Relaxed crystal structures

K3AlTe3 (P21/c), relaxed in r2SCAN+rVV10:
{"group": "P2_1/c", "cell": {"a": 8.587, "b": 13.564, "c": 11.177, "beta": 127.42}, "sites": [["K", "4e", 0.1342, 0.1161, 0.4761], ["K", "4e", 0.1625, 0.0938, 0.8965], ["K", "4e", 0.3759, 0.6855, 0.5848], ["Al", "4e", 0.4358, 0.0639, 0.3369], ["Te", "4e", 0.1418, 0.1857, 0.1838], ["Te", "4e", 0.3366, 0.6133, 0.87], ["Te", "4e", 0.3661, 0.5573, 0.2677]]}

K2TeI6 (P4/mnc), relaxed in r2SCAN+rVV10:
{"group": "P4/mnc", "cell": {"a": 7.852, "c": 12.059}, "sites": [["K", "4d", 0, 0.5, 0.25], ["Te", "2a", 0, 0, 0], ["I", "4e", 0, 0, 0.2447], ["I", "8h", 0.3198, 0.1966, 0]]}

K6Po2Te (I4/mmm), relaxed in r2SCAN+rVV10:
{"group": "I4/mmm", "cell": {"a": 5.823, "c": 24.717}, "sites": [["K", "8g", 0, 0.5, 0.0813], ["K", "4d", 0, 0.5, 0.25], ["Te", "2a", 0, 0, 0], ["Po", "4e", 0, 0, 0.3344]]}

K4TeI2 (P4122), relaxed in r2SCAN+rVV10:
{"group": "P4_122", "cell": {"a": 10.189, "c": 14.613}, "sites": [["I", "4a", 0, 0.2285, 0], ["Te", "4b", 0.5, 0.2328, 0], ["I", "4c", 0.2622, 0.2622, 0.375], ["K", "8d", 0.9899, 0.2624, 0.2374], ["K", "8d", 0.5354, 0.2613, 0.2305]]}

K6Po2Te (P4/nmm), relaxed in r2SCAN+rVV10:
{"group": "P4/nmm", "origin": 2, "cell": {"a": 5.823, "c": 24.714}, "sites": [["K", "2a", 0.75, 0.25, 0], ["K", "4f", 0.75, 0.25, 0.1625], ["K", "4f", 0.75, 0.25, 0.3312], ["K", "2b", 0.75, 0.25, 0.5], ["Te", "2c", 0.25, 0.25, 0.0812], ["Po", "2c", 0.25, 0.25, 0.7532], ["Po", "2c", 0.25, 0.25, 0.4156]]}

K6Po2Te (I4/mmm), no spin, relaxed in r2SCAN+rVV10:
{"group": "I4/mmm", "cell": {"a": 5.823, "c": 74.152}, "sites": [["K", "8g", 0, 0.5, 0.0271], ["K", "8g", 0, 0.5, 0.0812], ["K", "8g", 0, 0.5, 0.1374], ["K", "8g", 0, 0.5, 0.1937], ["K", "4d", 0, 0.5, 0.25], ["Te", "2a", 0, 0, 0], ["Te", "4e", 0, 0, 0.4459], ["Po", "4e", 0, 0, 0.1093], ["Po", "4e", 0, 0, 0.3344], ["Po", "4e", 0, 0, 0.2219]]}

K6Po2Te (I4/mmm), relaxed in r2SCAN+rVV10:
{"group": "I4/mmm", "cell": {"a": 5.823, "c": 74.153}, "sites": [["K", "8g", 0, 0.5, 0.0271], ["K", "8g", 0, 0.5, 0.0812], ["K", "8g", 0, 0.5, 0.1374], ["K", "8g", 0, 0.5, 0.1937], ["K", "4d", 0, 0.5, 0.25], ["Te", "2a", 0, 0, 0], ["Te", "4e", 0, 0, 0.4459], ["Po", "4e", 0, 0, 0.1093], ["Po", "4e", 0, 0, 0.3344], ["Po", "4e", 0, 0, 0.2219]]}

K6Po2Te (P-62m), relaxed in r2SCAN+rVV10:
{"group": "P-62m", "cell": {"a": 9.088, "c": 5.229}, "sites": [["K", "3f", 0.2512, 0, 0], ["K", "3g", 0.5845, 0, 0.5], ["Te", "1b", 0, 0, 0.5], ["Po", "2c", "1/3", "2/3", 0]]}

K6Po2Te (Immm), relaxed in r2SCAN+rVV10:
{"group": "Immm", "cell": {"a": 5.823, "b": 17.471, "c": 8.238}, "sites": [["K", "4j", 0.5, 0, 0.2448], ["K", "8l", 0, 0.1647, 0.2474], ["Te", "2a", 0, 0, 0], ["Po", "4g", 0, 0.3338, 0]]}
